Relaxed structures from a DFT study of the aqueous cleavage of the Si-O bond of Si(OSiH3)2(CH3)-OSiH3 (a cluster model of a low-k organosilicate) by H3PO4; 3 further explicit waters

They can include metastable forms and fragments. Learned potentials proposed many of the starting structures.

The reactants' complex (1 C, 21 H, 10 O, 1 P and 4 Si atoms, singlet), relaxed in B3LYP-D4 in a continuum of water:
37
pbc="F F F"
C 0.044 3.336 1.798
Si 0.002 1.731 0.912
O 1.525 1.13 0.673
Si 3.059 1.321 1.301
O -0.796 0.582 1.771
Si -2.315 -0.081 1.905
O -0.705 1.829 -0.546
Si -0.625 2.131 -2.162
O 0.995 -3.15 -1.9
P 0.857 -2.171 -0.792
O 1.414 -0.77 -1.287
O 1.667 -2.597 0.475
O -0.599 -1.943 -0.266
O 1.189 -1.301 2.652
O -2.406 -1.661 -2.062
O -0.905 -3.004 -3.878
H -0.98 3.716 1.947
H 0.518 3.226 2.786
H 0.61 4.084 1.219
H 3.69 2.504 0.673
H 2.973 1.512 2.765
H 3.816 0.097 0.968
H -2.159 -1.436 2.473
H -3.117 0.76 2.826
H -2.973 -0.131 0.582
H -1.367 1.068 -2.878
H -1.251 3.445 -2.437
H 0.789 2.146 -2.605
H -2.509 -0.741 -2.352
H 1.477 -0.073 -0.587
H 1.475 -2.091 1.344
H 0.485 -0.655 2.443
H 0.815 -1.873 3.341
H -1.965 -2.13 -2.819
H -1.324 -1.778 -0.975
H -0.179 -3.135 -3.22
H -1.224 -3.895 -4.088

The products' complex (1 C, 21 H, 10 O, 1 P and 4 Si atoms, singlet), relaxed in B3LYP-D4 in a continuum of water:
37
pbc="F F F"
C -3.056 2.109 0.035
Si -1.613 0.998 -0.155
O -1.936 -0.515 0.336
Si -1.636 -1.757 1.373
O -1.041 0.951 -1.67
Si -1.182 1.123 -3.297
O 1.466 -1.316 -1.598
Si 0.5 -2.509 -2.213
O 1.335 -0.271 0.835
P 1.143 1.203 1.005
O 1.977 2.083 0.029
O 1.53 1.76 2.402
O -0.374 1.586 0.797
O 1.839 -1.898 2.978
O 1.001 0.26 4.384
O 2.192 1.184 -2.351
H -2.803 3.132 -0.285
H -3.894 1.749 -0.583
H -3.388 2.141 1.085
H -1.179 -1.232 2.679
H -0.615 -2.664 0.803
H -2.904 -2.502 1.553
H -0.401 0.058 -3.963
H -0.666 2.452 -3.701
H -2.608 1.008 -3.687
H 0.736 -3.795 -1.508
H 0.88 -2.648 -3.638
H -0.939 -2.169 -2.109
H 1.368 -1.006 -0.656
H 2.073 1.738 -0.941
H 1.273 1.177 3.22
H 2.794 -2.042 3.056
H 1.721 -1.376 2.148
H 1.29 -0.612 4.002
H 0.046 0.172 4.532
H 1.962 0.228 -2.235
H 3.11 1.197 -2.663

An intermediate (1 C, 21 H, 10 O, 1 P and 4 Si atoms, singlet), relaxed in B3LYP-D4 in a continuum of water:
37
pbc="F F F"
C 2.294 1.034 0.759
Si 0.788 -0.067 0.721
O 0.505 -0.196 2.455
Si 1.046 0.3 3.906
O 0.955 -1.75 0.615
Si 0.762 -2.891 1.801
O -0.755 0.63 0.526
Si -1.971 0.721 1.661
O 0.883 -0.022 -1.154
P 0.551 -1.021 -2.262
O -0.932 -1.559 -2.08
O 1.408 -2.333 -1.999
O 0.799 -0.485 -3.632
O 0.382 2.194 -3.443
O -2.928 0.167 -2.686
O -1.363 1.976 -1.621
H 2.608 1.341 1.767
H 3.139 0.515 0.279
H 2.104 1.943 0.166
H 2.44 -0.154 4.158
H 1.024 1.782 4.027
H 0.168 -0.27 4.961
H 1.749 -2.747 2.897
H 1.008 -4.189 1.124
H -0.612 -2.902 2.352
H -1.644 1.633 2.78
H -2.349 -0.614 2.172
H -3.123 1.292 0.92
H -1.659 -0.926 -2.323
H -1.02 1.458 -0.816
H 1.463 -2.455 -1.02
H 1.202 2.634 -3.167
H 0.629 1.245 -3.605
H -3.142 0.255 -3.63
H -3.773 -0.004 -2.238
H -0.597 2.098 -2.319
H -2.039 1.367 -2.055
